Relaxed crystal structures

PbCrO3 (Fd-3m), relaxed in r2SCAN:
{"group": "Fd-3m", "origin": 2, "cell": {"a": 9.981}, "sites": [["Pb", "16d", 0.5, 0.5, 0.5], ["Cr", "16c", 0, 0, 0], ["O", "48f", 0.3185, 0.125, 0.125]]}
